Relaxed structures from a DFT study of an extra O atom in amorphous Ta4N5

They can include metastable forms, forms that only their symmetry keeps from distorting, and reference structures, such as a clean host or a free molecule. Many lattices were held, and may come from another functional. Learned potentials proposed many of the starting structures, and made any amorphous part.

A cell of the glass with one added O atom (65 N, 1 O and 52 Ta atoms), relaxed in r2SCAN:
118
Lattice="10.8983 -0.045 0.0814 -0.0471 11.2938 0.0448 0.0775 0.0437 11.3738" pbc="T T T"
Ta 1.478 0.052 0.052
N 7.652 1.289 0.169
N 4.383 7.346 0.243
N 10.539 9.827 0.188
Ta 6.049 2.768 0.336
N 7.718 9.587 0.291
Ta 1.015 8.155 0.439
N 10.236 6.789 0.578
N 4.725 4.326 0.703
Ta 8.508 5.664 0.672
Ta 6.17 11.122 0.652
Ta 3.102 2.921 0.802
Ta 9.062 -0.014 0.905
N 4.611 1.341 0.855
Ta 6.474 8.054 0.987
N 2.357 9.623 1.024
N 4.926 9.548 1.166
N 9.686 3.925 1.36
Ta 9.213 8.439 1.446
N 1.391 4.118 1.5
Ta 0.091 2.375 1.711
N 1.921 1.238 1.75
Ta 3.605 11.049 1.969
N 7.254 5.184 2.188
N 1.744 7.295 2.168
Ta 3.747 8.112 2.178
N 9.175 1.453 2.427
N 6.501 2.72 2.443
N 8.836 10.186 2.62
N 4.04 6.114 2.724
Ta 5.309 4.468 2.788
N 5.938 11.186 2.809
Ta 8.405 3.582 2.929
N 3.514 3.393 3.049
Ta 2.206 5.35 2.961
N 6.038 7.857 3.161
N 9.341 7.605 3.29
Ta 7.678 6.583 3.623
Ta 0.301 8.143 3.574
Ta 7.002 9.782 3.568
Ta 2.337 1.905 3.701
N 3.082 0.102 3.841
N 0.317 1.968 3.863
Ta 9.741 0.22 3.976
Ta 6.577 1.435 3.973
N 9.122 4.952 4.113
N 0.148 10.046 4.051
N 3.25 8.219 4.281
N 0.982 6.15 4.422
N 6.111 5.131 4.613
N 8.078 2.562 4.78
Ta 4.447 6.516 4.759
N 7.865 11.119 4.87
N 5.01 1.592 5.036
Ta 3.705 10.003 5.029
Ta 4.363 3.672 5.176
O 5.635 9.664 5.219
Ta 10.037 5.852 5.58
N 2.423 2.71 5.671
N 8.129 6.91 5.66
Ta 1.969 4.799 5.782
Ta 1.951 7.575 5.809
N 10.663 7.883 5.769
N 10.267 0.438 5.994
Ta 0.5 2.274 6.01
N 2.138 9.585 6.242
Ta 0.127 9.931 6.207
N 10.873 4.097 6.276
N 5.465 7.289 6.407
Ta 6.715 5.663 6.513
Ta 7.649 2.798 6.654
N 5.736 3.461 6.886
Ta 4.897 1.218 6.995
N 4.165 10.649 7.14
Ta 8.485 11.19 7.104
Ta 8.973 8.08 7.151
N 6.795 0.9 7.257
N 2.046 6.153 7.344
Ta 5.461 9.016 7.316
N 8.292 4.575 7.387
N 7.391 9.475 7.446
Ta 4.043 6.364 7.718
N 10.031 6.276 7.838
N 8.987 1.965 7.909
N 0.737 2.327 8.067
N 0.587 10.727 8.125
Ta 2.349 9.652 8.296
N 3.782 2.141 8.372
Ta 10.085 3.966 8.357
N 6.074 5.695 8.513
Ta 0.822 6.748 8.736
N 3.96 8.253 8.735
Ta 5.358 3.615 8.858
N 3.652 4.732 9.102
Ta 8.146 6.163 9.082
Ta 2.285 3.195 9.212
N 0.868 4.715 9.232
Ta 10.381 1.196 9.281
N 8.881 8.089 9.3
N 8.763 11.01 9.258
Ta 7.218 1.21 9.351
Ta 10.342 9.557 9.43
Ta 7.233 9.425 9.608
N 1.167 8.556 9.664
N 2.823 10.805 9.835
N 7.105 3.255 9.914
Ta 5.61 7.193 9.878
N 5.726 10.9 9.882
Ta 4.237 1.051 10.199
N 9.342 4.853 10.209
Ta 4.291 9.436 10.589
N 2.265 1.869 10.663
N 1.832 6.478 10.834
Ta 8.98 2.937 10.94
Ta 3.583 5.562 10.918
N 7.138 6.491 10.996
Ta 0.381 5.09 11.294
N 10.585 1.366 11.371

A cell of the glass with one added O atom (65 N, 1 O and 52 Ta atoms), relaxed in r2SCAN:
118
Lattice="11.1636 0.2478 0.2012 0.2435 11.2191 0.0495 0.196 0.0477 11.1104" pbc="T T T"
N 1.558 8.766 0.12
Ta 1.36 3.431 0.21
N 5.888 4.227 0.218
Ta 11.323 10.597 0.266
N 0.361 1.36 0.405
N 7.847 9.701 0.545
N 3.118 4.601 0.711
N 5.28 6.856 0.652
Ta 3.578 8.378 0.729
N 5.868 1.342 0.825
Ta 4.458 2.849 0.939
N 0.344 5.194 1.027
Ta 7.093 5.715 1.045
N 10.292 8.886 1.078
N 3.665 10.727 1.406
N 8.892 4.767 1.627
N 2.296 6.985 1.64
Ta 6.413 8.377 1.563
Ta 1.985 0.984 1.73
N 0.845 10.59 2.042
N 8.056 0.731 2.117
Ta 0.894 8.407 2.132
N 1.497 3.047 2.231
Ta 10.18 1.056 2.323
Ta 8.981 9.834 2.324
Ta 10.035 6.661 2.367
Ta 1.946 5.203 2.502
N 4.53 8.414 2.606
N 4.094 2.37 2.736
N 6.702 6.49 2.85
Ta 6.321 1.482 2.86
N 7.184 9.26 3.29
Ta 3.812 10.176 3.323
N 6.638 3.487 3.352
Ta 8.564 4.126 3.506
N 9.967 8.306 3.498
N 5.096 0.143 3.665
N 9.847 2.64 3.666
N 3.616 5.643 3.714
Ta 0.696 2.615 3.989
N 10.075 10.969 3.969
N 2.109 8.875 4.066
Ta 1.171 10.834 4.109
N 0.929 4.753 4.234
Ta 7.865 7.465 4.184
Ta 5.739 5.144 4.264
N 9.322 5.838 4.338
Ta 3.619 7.632 4.328
Ta 3.906 1.691 4.643
N 7.292 0.896 4.743
Ta 6.591 10.234 5.031
N 4.884 9.11 5.2
Ta 10.201 9.333 5.214
N 3.035 11.23 5.239
Ta 9.156 1.319 5.319
N 2.226 2.724 5.357
Ta 6.412 2.742 5.536
Ta 2.779 4.756 5.462
N 11.269 1.254 5.619
N 4.62 3.835 5.563
N 6.411 6.637 5.579
N 8.414 3.244 5.749
N 8.244 9.003 5.665
Ta 10.892 5.755 5.912
N 11.344 7.669 5.946
Ta 7.96 5.272 6.068
N 3.347 6.86 6.259
Ta 1.762 8.574 6.407
N 4.947 1.35 6.461
Ta 1.707 1.157 6.661
O 10.659 3.88 6.841
N 1.37 5.224 6.94
Ta 5.053 7.918 6.913
Ta 4.152 10.52 7.018
N 6.359 10.252 7.23
N 9.344 6.439 7.262
N 10.604 9.636 7.284
N 8.63 0.882 7.419
Ta 8.482 10.065 7.355
N 1.9 10.376 7.428
Ta 4.301 3.29 7.601
Ta 8.89 3.02 7.807
Ta 6.401 1.051 7.918
N 7.479 4.633 7.993
N 2.568 2.41 8.089
Ta 2.887 6.022 8.128
Ta 10.564 7.785 8.149
Ta 0.869 3.689 8.215
N 1.474 7.698 8.221
N 0.29 1.565 8.308
Ta 11.021 11.133 8.511
Ta 7.784 6.61 8.588
N 6.112 7.666 8.611
N 4.595 4.901 8.754
N 8.709 8.609 8.953
N 3.816 10.886 9.129
N 5.286 2.249 9.163
N 10.075 4.011 9.259
Ta 2.351 9.311 9.286
Ta 6.658 3.599 9.498
Ta 1.945 1.135 9.671
N 1.593 4.9 9.667
Ta 6.802 9.236 9.745
N 6.828 11.236 9.731
N 8.192 2.396 9.939
N 3.375 7.26 9.997
N 10.809 7.068 10.134
N 9.948 11.299 10.146
Ta 10.282 2.233 10.309
N 8.308 6.01 10.399
Ta 4.543 5.666 10.666
Ta 4.598 0.179 10.777
Ta 10.201 5.234 10.907
Ta 1.533 6.678 10.888
Ta 9.092 7.979 11.015
N 3.211 1.928 11.086
Ta 7.975 0.604 11.217
N 5.485 9.399 11.176

A cell of the glass after its guest was taken out (65 N and 52 Ta atoms), relaxed in r2SCAN:
117
Lattice="11.1636 0.2478 0.2012 0.2435 11.2191 0.0495 0.196 0.0477 11.1104" pbc="T T T"
N 1.538 8.739 0.128
Ta 1.38 3.423 0.201
N 5.85 4.232 0.231
Ta 11.29 10.576 0.247
N 0.327 1.337 0.38
N 7.829 9.684 0.544
N 5.251 6.863 0.649
N 3.101 4.614 0.723
Ta 3.565 8.38 0.732
N 5.847 1.346 0.845
Ta 4.45 2.856 0.96
N 0.304 5.139 1.009
Ta 7.068 5.703 1.044
N 10.268 8.862 1.078
N 3.663 10.725 1.412
N 8.875 4.774 1.628
Ta 6.403 8.369 1.57
Ta 1.945 0.945 1.698
N 2.3 6.985 1.68
N 0.826 10.57 2.033
N 8.059 0.758 2.103
Ta 0.874 8.396 2.137
N 1.526 3.014 2.208
Ta 10.181 1.032 2.322
Ta 10.022 6.675 2.334
Ta 8.954 9.837 2.307
Ta 1.927 5.197 2.499
N 4.533 8.427 2.61
N 4.18 2.447 2.784
Ta 6.335 1.513 2.883
N 6.683 6.484 2.851
N 7.164 9.282 3.293
Ta 3.817 10.194 3.329
N 6.696 3.498 3.378
Ta 8.6 4.126 3.519
N 9.917 8.332 3.478
N 9.876 2.636 3.635
N 5.099 0.171 3.69
N 3.62 5.614 3.723
Ta 0.737 2.592 3.954
N 10.068 10.984 3.975
N 2.139 8.907 4.058
Ta 1.173 10.831 4.106
N 0.924 4.715 4.225
Ta 7.85 7.489 4.153
Ta 5.745 5.147 4.291
N 9.326 5.871 4.306
Ta 3.609 7.624 4.292
Ta 3.96 1.71 4.678
N 7.316 0.933 4.754
Ta 6.582 10.251 5.052
N 4.905 9.071 5.212
Ta 10.189 9.364 5.197
Ta 9.179 1.345 5.323
N 2.248 2.728 5.349
N 3.054 11.232 5.251
Ta 2.755 4.755 5.473
N 0.286 7.509 5.484
N 11.276 1.292 5.618
Ta 6.471 2.784 5.566
N 4.644 3.863 5.61
N 6.451 6.615 5.579
N 8.231 9.028 5.657
N 8.6 3.312 5.797
Ta 10.933 5.983 5.791
Ta 8.043 5.307 6.096
N 3.304 6.835 6.234
Ta 1.78 8.64 6.395
N 4.977 1.39 6.479
Ta 1.704 1.161 6.632
N 1.191 5.099 6.893
Ta 4.989 7.878 6.913
Ta 4.15 10.452 7.032
N 6.364 10.248 7.246
N 9.438 6.455 7.255
N 10.612 9.592 7.278
Ta 8.477 10.038 7.373
N 8.633 0.836 7.455
N 1.882 10.41 7.466
Ta 4.289 3.294 7.605
Ta 6.382 1.068 7.93
Ta 8.707 2.906 7.871
N 7.447 4.663 7.985
N 2.627 2.323 8.105
Ta 2.802 5.963 8.134
N 1.451 7.683 8.151
N 0.34 1.563 8.302
Ta 0.962 3.642 8.347
Ta 10.552 7.789 8.27
Ta 10.965 11.157 8.488
Ta 7.782 6.62 8.569
N 6.111 7.66 8.596
N 4.577 4.911 8.745
N 10.114 4.03 9.02
N 8.7 8.616 8.978
N 5.271 2.227 9.178
N 3.821 10.838 9.165
Ta 2.342 9.267 9.29
Ta 6.626 3.607 9.487
Ta 1.958 1.063 9.662
N 1.7 4.906 9.675
Ta 6.787 9.237 9.745
N 6.848 11.242 9.749
N 3.346 7.272 9.979
N 8.226 2.511 10.117
N 9.919 11.316 10.148
N 10.816 7.019 10.155
Ta 10.285 2.27 10.261
N 8.277 5.985 10.388
Ta 4.515 5.676 10.657
Ta 4.624 0.18 10.78
Ta 10.139 5.143 10.9
Ta 1.54 6.655 10.938
Ta 9.067 7.952 11.016
N 3.206 1.9 11.092
Ta 7.985 0.627 11.218
N 5.478 9.404 11.185

A cell of the glass with one added O atom (65 N, 1 O and 52 Ta atoms), relaxed in r2SCAN:
118
Lattice="11.4578 0.0755 -0.0784 0.0746 11.0263 -0.0759 -0.0789 -0.076 11.0974" pbc="T T T"
N 3.647 3.091 0.024
Ta 6.335 7.714 0.146
Ta 10.789 4.788 0.246
Ta 4.43 5.256 0.218
N 0.328 6.585 0.29
Ta 9.755 10.087 0.258
Ta 0.857 8.607 0.405
N 8.158 8.563 0.557
Ta 3.812 8.756 0.664
N 6.639 0.833 0.791
N 1.485 1.573 0.767
N 3.796 10.751 0.754
Ta 5.478 2.59 0.972
N 10.416 0.992 1.097
N 6.324 5.941 1.138
Ta 10.003 7.49 1.212
Ta 8.477 1.913 1.274
N 1.214 4.122 1.28
Ta 8.263 5.052 1.665
N 2.473 7.875 1.786
N 0.968 10.022 1.823
N 9.907 3.837 1.931
Ta 1.494 6.085 1.943
N 6.954 3.368 2.034
N 3.51 5.36 2.014
N 5.576 8.796 1.997
Ta 0.068 2.526 2.097
Ta 3.011 3.412 2.243
Ta 5.384 10.989 2.225
N 4.116 1.684 2.32
N 9.717 9.455 2.286
Ta 2.29 0.432 2.394
Ta 7.66 8.857 2.54
N 8.666 6.964 2.82
Ta 5.626 4.862 2.879
Ta 10.983 10.979 2.938
O 7.315 10.699 3.108
N 9.024 1.628 3.29
Ta 1.481 8.789 3.419
Ta 10.256 5.324 3.479
N 7.744 4.908 3.737
N 0.804 6.049 3.729
Ta 10.2 8.23 4.001
Ta 7.389 2.838 4.068
N 11.369 3.565 4.136
N 5.403 6.465 4.11
N 2.869 3.436 4.21
Ta 5.179 8.497 4.167
N 1.332 10.827 4.167
Ta 4.621 1.862 4.332
N 5.112 10.636 4.283
Ta 1.394 1.998 4.608
N 3.218 8.496 4.65
Ta 7.567 6.81 4.733
N 8.333 8.845 4.652
N 5.462 3.769 4.84
Ta 10.004 2.069 4.966
Ta 3.226 10.528 5.096
Ta 7.698 10.726 5.195
N 9.81 6.444 5.294
N 0.52 8.37 5.286
Ta 1.115 4.912 5.416
N 6.543 1.55 5.679
N 8.612 3.389 5.744
Ta 11.429 10.501 5.749
N 3.097 1.517 5.834
N 2.994 5.651 5.917
N 6.044 8.046 5.918
N 9.337 0.334 5.967
Ta 5.149 6.16 6.196
Ta 2.325 7.47 6.192
N 0.272 1.465 6.289
Ta 3.402 3.57 6.251
N 7.145 5.633 6.359
Ta 6.597 3.571 6.605
Ta 11.001 7.377 6.79
N 1.936 10.146 6.842
N 11.344 4.805 6.886
Ta 9.245 4.947 6.919
N 7.284 10.154 7.045
N 4.534 10.528 7.076
N 4.878 4.545 7.505
N 10.735 9.438 7.464
N 4.122 7.511 7.58
Ta 2.99 0.799 7.748
Ta 5.967 0.938 7.66
Ta 0.265 2.871 7.78
Ta 5.64 9.095 7.765
Ta 9.198 10.811 7.864
N 9.547 6.729 8.048
N 1.261 7.452 8.015
N 2.4 2.895 8.124
N 7.997 4.17 8.343
N 10.435 1.262 8.467
Ta 1.101 9.508 8.616
N 7.695 1.17 8.867
Ta 4.36 3.298 8.957
Ta 2.974 7.019 9.101
N 4.56 1.214 9.248
Ta 9.09 2.65 9.209
N 1.754 0.334 9.296
N 6.993 6.87 9.437
N 8.68 9.644 9.485
Ta 8.796 7.583 9.592
N 11.112 3.481 9.709
N 2.852 5.104 9.722
N 5.746 9.278 9.819
Ta 7.375 4.938 10.024
N 2.346 8.669 10.112
Ta 7.029 10.77 10.087
N 11.365 10.063 10.182
Ta -0.066 1.024 10.402
Ta 1.674 3.564 10.355
N 5.745 3.884 10.396
Ta 3.008 1.011 10.645
N 4.347 7.058 10.644
N 8.418 3.353 11.003
N 9.036 5.966 10.954

A cell of the glass after its guest was taken out (65 N and 52 Ta atoms), relaxed in r2SCAN:
117
Lattice="11.4578 0.0755 -0.0784 0.0746 11.0263 -0.0759 -0.0789 -0.076 11.0974" pbc="T T T"
N 3.636 3.068 0.018
N 8.468 3.417 -0.049
Ta 6.351 7.707 0.118
Ta 4.423 5.258 0.2
Ta 9.749 10.099 0.242
Ta 10.784 4.786 0.308
N 0.309 6.574 0.319
Ta 0.848 8.607 0.419
N 8.143 8.607 0.509
Ta 3.809 8.752 0.656
N 1.49 1.558 0.766
N 3.815 10.746 0.765
N 6.669 0.782 0.871
Ta 5.495 2.564 0.918
N 10.408 0.984 1.13
N 6.333 5.915 1.104
Ta 9.995 7.489 1.232
Ta 8.479 1.876 1.293
N 1.238 4.11 1.298
Ta 8.267 5.017 1.663
N 2.483 7.879 1.793
N 0.994 10.026 1.832
N 9.869 3.745 2.018
N 3.522 5.369 2.007
Ta 1.504 6.076 1.955
N 5.579 8.792 1.952
Ta 0.093 2.515 2.107
N 6.902 3.339 2.059
N 4.187 1.705 2.338
Ta 3.05 3.415 2.255
N 9.674 9.493 2.261
Ta 5.377 10.948 2.281
Ta 2.321 0.43 2.41
Ta 7.625 8.854 2.493
N 8.635 7.012 2.821
Ta 5.609 4.901 2.87
Ta 10.989 10.966 2.938
N 8.768 1.387 3.397
Ta 1.497 8.793 3.429
Ta 10.267 5.282 3.503
N 7.721 4.945 3.718
N 0.818 6.002 3.732
Ta 10.144 8.26 3.998
Ta 7.373 2.877 4.101
N 5.405 6.484 4.121
N 2.873 3.429 4.219
N 11.388 3.543 4.156
Ta 5.289 8.532 4.2
N 1.38 10.818 4.173
Ta 4.651 1.873 4.372
N 5.281 10.709 4.384
Ta 1.4 1.985 4.614
N 3.279 8.506 4.643
N 8.28 8.977 4.565
Ta 7.592 6.817 4.742
N 5.463 3.803 4.835
Ta 7.541 10.836 4.869
Ta 9.964 2.016 4.962
Ta 3.305 10.517 5.113
N 9.796 6.459 5.274
N 0.524 8.361 5.255
Ta 1.117 4.903 5.432
N 8.638 3.444 5.702
Ta 11.434 10.497 5.732
N 3.108 1.518 5.839
N 6.59 1.668 5.762
N 9.308 0.366 5.942
N 2.996 5.665 5.916
N 6.096 8.031 5.948
Ta 5.154 6.168 6.198
Ta 2.332 7.487 6.175
N 0.261 1.453 6.278
Ta 3.402 3.578 6.255
N 7.153 5.632 6.36
Ta 6.591 3.608 6.64
Ta 10.987 7.416 6.767
N 1.951 10.134 6.821
N 11.34 4.781 6.891
Ta 9.262 4.929 6.927
N 7.265 10.248 6.911
N 4.53 10.527 7.084
N 10.737 9.473 7.45
N 4.865 4.559 7.513
N 4.133 7.525 7.575
Ta 5.98 0.925 7.655
Ta 5.692 9.124 7.747
Ta 2.986 0.802 7.755
Ta 0.243 2.84 7.79
Ta 9.121 10.817 7.77
N 9.56 6.739 8.033
N 1.26 7.462 7.994
N 2.384 2.897 8.13
N 8.024 4.156 8.363
N 10.412 1.255 8.469
Ta 1.099 9.506 8.594
N 7.683 1.148 8.882
Ta 4.344 3.292 8.953
Ta 2.969 7.026 9.086
N 1.744 0.334 9.286
N 4.558 1.213 9.252
Ta 9.091 2.628 9.255
N 7.011 6.854 9.423
N 8.675 9.626 9.427
Ta 8.807 7.578 9.58
N 11.098 3.474 9.745
N 2.836 5.108 9.734
N 5.756 9.263 9.821
Ta 7.372 4.928 10.041
N 2.332 8.659 10.113
Ta 7.057 10.738 10.112
N 11.367 10.054 10.178
Ta 11.379 1.089 10.323
Ta 1.657 3.553 10.373
N 5.734 3.871 10.387
N 4.348 7.057 10.635
Ta 3 0.988 10.656
N 9.034 5.962 10.975

A cell of the glass after its guest was taken out (65 N and 52 Ta atoms), relaxed in r2SCAN:
117
Lattice="11.4578 0.0755 -0.0784 0.0746 11.0263 -0.0759 -0.0789 -0.076 11.0974" pbc="T T T"
N 3.652 3.08 0.006
Ta 10.77 4.763 0.134
Ta 6.365 7.714 0.116
Ta 4.446 5.24 0.237
Ta 9.704 10.071 0.294
N 0.261 6.576 0.381
Ta 0.781 8.581 0.469
N 8.076 8.65 0.578
N 1.513 1.577 0.668
Ta 3.72 8.675 0.773
N 3.687 10.664 0.79
N 6.551 0.694 0.932
N 10.312 1.05 1.023
Ta 5.427 2.537 1.008
N 6.4 5.893 1.002
N 1.221 4.178 1.148
Ta 9.87 7.44 1.273
Ta 8.269 4.823 1.418
Ta 8.329 1.662 1.456
Ta 0.127 2.502 1.91
N 2.348 7.88 1.901
N 5.515 8.691 1.936
N 0.812 10.061 1.853
N 7.006 3.252 1.983
N 10.088 3.949 1.983
N 3.479 5.392 1.983
Ta 1.382 6.053 2.017
Ta 2.96 3.462 2.225
N 3.985 1.716 2.288
N 9.678 9.506 2.346
Ta 5.15 10.998 2.345
Ta 2.209 0.439 2.371
Ta 7.589 8.954 2.619
Ta 5.748 4.884 2.907
N 8.595 7.233 2.961
Ta 10.784 0.099 3.076
N 8.621 1.169 3.353
Ta 9.956 5.525 3.371
Ta 1.425 8.898 3.474
N 7.812 4.965 3.586
N 11.004 2.253 3.744
N 0.555 5.389 3.662
N 6.476 10.257 3.744
Ta 7.359 2.825 4.02
N 5.464 6.516 4.092
Ta 10.12 8.396 4.074
Ta 5.183 8.571 4.136
N 2.782 3.518 4.246
N 1.307 10.9 4.188
Ta 4.516 2.134 4.299
Ta 1.44 2.009 4.646
N 3.2 8.566 4.605
N 5.555 3.896 4.8
Ta 7.564 6.933 4.785
N 8.385 8.92 4.891
Ta 3.279 10.632 5.02
Ta 7.72 10.798 5.242
N 9.789 6.489 5.258
N 0.51 8.366 5.302
Ta 10.068 2.132 5.425
Ta 1.217 5.071 5.483
N 8.569 3.467 5.62
N 6.539 1.623 5.731
N 3.191 1.585 5.842
Ta 11.479 10.487 5.828
N 3.08 5.767 5.87
N 6.039 8.106 5.916
N 9.416 0.351 6.079
Ta 5.162 6.229 6.187
Ta 2.388 7.616 6.195
Ta 3.341 3.64 6.33
N 7.132 5.683 6.339
N 0.412 1.402 6.424
Ta 6.537 3.631 6.602
Ta 9.295 4.912 6.823
Ta 11.055 7.278 6.802
N 2.017 10.059 6.852
N 11.439 5.143 7.012
N 4.592 10.596 6.987
N 7.32 10.217 7.091
N 4.875 4.594 7.519
N 10.786 9.449 7.534
Ta 0.289 3.109 7.63
N 4.145 7.564 7.61
Ta 2.997 0.796 7.723
Ta 6.009 0.983 7.681
Ta 5.645 9.15 7.743
Ta 9.213 10.789 7.943
N 9.52 6.744 8.008
N 1.322 7.445 8.03
N 2.459 2.896 8.147
N 7.98 4.141 8.233
N 10.406 1.225 8.584
Ta 1.126 9.452 8.627
N 7.71 1.187 8.976
Ta 4.427 3.295 8.97
Ta 9.154 2.774 9.143
Ta 3.012 7.031 9.132
N 4.584 1.202 9.233
N 1.773 0.28 9.295
N 6.99 6.91 9.388
Ta 8.804 7.582 9.544
N 8.641 9.633 9.517
N 11.195 3.473 9.611
N 2.905 5.118 9.716
N 5.728 9.271 9.79
Ta 7.338 4.954 9.968
Ta 7.001 10.751 10.13
N 2.288 8.607 10.203
N 11.341 10.017 10.213
Ta 1.734 3.529 10.266
Ta -0.012 0.914 10.356
N 5.793 3.815 10.424
Ta 3.065 0.954 10.625
N 4.345 7.077 10.717
N 8.64 3.413 10.927
N 9.03 6 10.909
